Relaxed crystal structures

DyAgSe2 (I41md), relaxed in r2SCAN+rVV10:
{"group": "I4_1md", "cell": {"a": 5.643, "c": 12.089}, "sites": [["Ag", "4a", 0, 0, 0], ["Dy", "4a", 0, 0, 0.4716], ["Se", "4a", 0, 0, 0.2349], ["Se", "4a", 0, 0, 0.7059]]}

ZrTeSe2 (P21/m), relaxed in r2SCAN+rVV10:
{"group": "P2_1/m", "cell": {"a": 5.464, "b": 3.852, "c": 9.928, "beta": 99.88}, "sites": [["Zr", "2e", 0.2975, 0.25, 0.6506], ["Se", "2e", 0.769, 0.25, 0.5488], ["Se", "2e", 0.4176, 0.25, 0.2001], ["Te", "2e", 0.8634, 0.25, 0.1501]]}

ZrTeSe2 (Pmn21), relaxed in r2SCAN+rVV10:
{"group": "Pmn2_1", "cell": {"a": 3.851, "b": 9.907, "c": 5.454}, "sites": [["Zr", "2a", 0, 0.6491, 0.5], ["Se", "2a", 0, 0.5483, 0.0004], ["Se", "2a", 0, 0.2051, 0.7606], ["Te", "2a", 0, 0.1523, 0.221]]}

ZrTeSe2 (Pnma), relaxed in r2SCAN+rVV10:
{"group": "Pnma", "cell": {"a": 19.562, "b": 3.852, "c": 5.464}, "sites": [["Zr", "4c", 0.3253, 0.25, 0.0939], ["Se", "4c", 0.2745, 0.25, 0.5944], ["Se", "4c", 0.0999, 0.25, 0.3566], ["Te", "4c", 0.0752, 0.25, 0.8178]]}

ZrTeSe2 (P-1), relaxed in r2SCAN+rVV10:
{"group": "P-1", "cell": {"a": 5.467, "b": 7.675, "c": 10.083, "alpha": 89.86, "beta": 97.48, "gamma": 90.34}, "sites": [["Zr", "2i", 0.7165, 0.3749, 0.3532], ["Zr", "2i", 0.7136, 0.8753, 0.3525], ["Se", "2i", 0.7666, 0.1243, 0.5482], ["Se", "2i", 0.7566, 0.6252, 0.548], ["Se", "2i", 0.4439, 0.1255, 0.2057], ["Te", "2i", 0.8924, 0.1265, 0.1557], ["Se", "2i", 0.9144, 0.6258, 0.2058], ["Te", "2i", 0.4414, 0.6245, 0.1582]]}

ZrTeSe2 (P21/m), relaxed in r2SCAN+rVV10:
{"group": "P2_1/m", "cell": {"a": 6.51, "b": 3.808, "c": 10.091, "beta": 104.19}, "sites": [["Zr", "2e", 0.2476, 0.25, 0.0002], ["Se", "2e", 0.6451, 0.25, 0.1607], ["Se", "2e", 0.8547, 0.25, 0.838], ["Te", "2e", 0.3758, 0.25, 0.5408]]}

ZrTeSe2 (P21/c), relaxed in r2SCAN+rVV10:
{"group": "P2_1/c", "cell": {"a": 10.154, "b": 5.454, "c": 7.677, "beta": 92.95}, "sites": [["Zr", "4e", 0.3545, 0.2508, 0.6156], ["Se", "4e", 0.5472, 0.2552, 0.8784], ["Se", "4e", 0.2119, 0.0115, 0.8561], ["Te", "4e", 0.1588, 0.4716, 0.851]]}

ZrTeSe2 (Pm), relaxed in r2SCAN+rVV10:
{"group": "Pm", "cell": {"a": 5.456, "b": 3.85, "c": 9.909, "beta": 92.35}, "sites": [["Zr", "1a", 0.5201, 0, 0.6503], ["Se", "1a", 0.0131, 0, 0.5495], ["Se", "1a", 0.7482, 0, 0.2057], ["Te", "1a", 0.2045, 0, 0.1533], ["Zr", "1b", 0.9981, 0.5, 0.3521], ["Se", "1b", 0.5059, 0.5, 0.4528], ["Se", "1b", 0.292, 0.5, 0.7966], ["Te", "1b", 0.7567, 0.5, 0.8483]]}
